Relaxed structures from a DFT study of the aqueous cleavage of the In-O bond of In(OH)2(H2O)-OIn(OH)2(H2O) (a cluster model of In2O3) by acid hydrolysis with H3O⁺; 3 further explicit waters, hydrolysis

They can include metastable forms and fragments. Learned potentials proposed many of the starting structures.

The reactants' complex (17 H, 2 In and 11 O atoms, charge +1, singlet), relaxed in B3LYP-D4 in a continuum of water:
30
pbc="F F F"
O -2.031 2.003 0.681
In -1.388 0.862 2.307
O -1.188 1.703 4.151
O -2.301 -0.996 2.185
O 0.427 0.28 1.345
In 0.38 -0.7 -0.567
O 0.502 -1.803 -2.329
O -0.787 -2.259 0.525
O 1.411 1.149 -1.323
O -1.554 0.283 -1.21
O 2.335 -1.658 0.055
O 3.055 -2.481 -2.373
O 0.046 3.243 -0.494
H -2.89 2.436 0.806
H -1.064 2.661 4.05
H -1.329 -2.805 -0.067
H -2.39 -1.41 3.057
H 0.097 -1.314 -3.061
H -1.427 -1.831 1.203
H 0.919 1.981 -1.029
H 1.461 1.186 -2.292
H -1.862 0.973 -0.534
H 1.086 0.993 1.35
H -2.278 -0.358 -1.294
H 2.794 -2.004 -0.764
H 2.952 -1.046 0.487
H 2.084 -2.287 -2.534
H 3.154 -3.439 -2.484
H -0.744 2.872 -0.012
H 0.528 3.767 0.164

The products' complex (17 H, 2 In and 11 O atoms, charge +1, singlet), relaxed in B3LYP-D4 in a continuum of water:
30
pbc="F F F"
O -1.546 -1.164 1.595
In -0.666 0.627 2.17
O -0.608 1.913 0.546
O -1.131 1.476 3.962
O 1.445 0.153 2.173
In 0.836 -0.917 -1.539
O 0.877 -2.176 -3.148
O 2.233 -0.761 -0.006
O 1.83 0.886 -2.479
O -0.942 0.324 -1.477
O -0.179 -2.428 -0.224
O -3.157 -0.83 -0.538
O 1.691 2.714 -0.59
H -1.815 -1.693 2.362
H -1.251 2.633 0.633
H 1.787 -0.245 1.251
H -1.603 0.83 4.51
H 1.281 -1.724 -3.904
H 2.989 -0.225 -0.291
H 1.81 1.635 -1.802
H 1.371 1.219 -3.268
H -0.849 1.016 -0.74
H 1.7 -0.475 2.868
H -1.779 -0.173 -1.244
H -0.702 -1.982 0.523
H -0.821 -2.969 -0.712
H -2.694 -1.02 0.319
H -3.394 -1.698 -0.899
H 2.419 2.606 0.042
H 0.869 2.448 -0.094
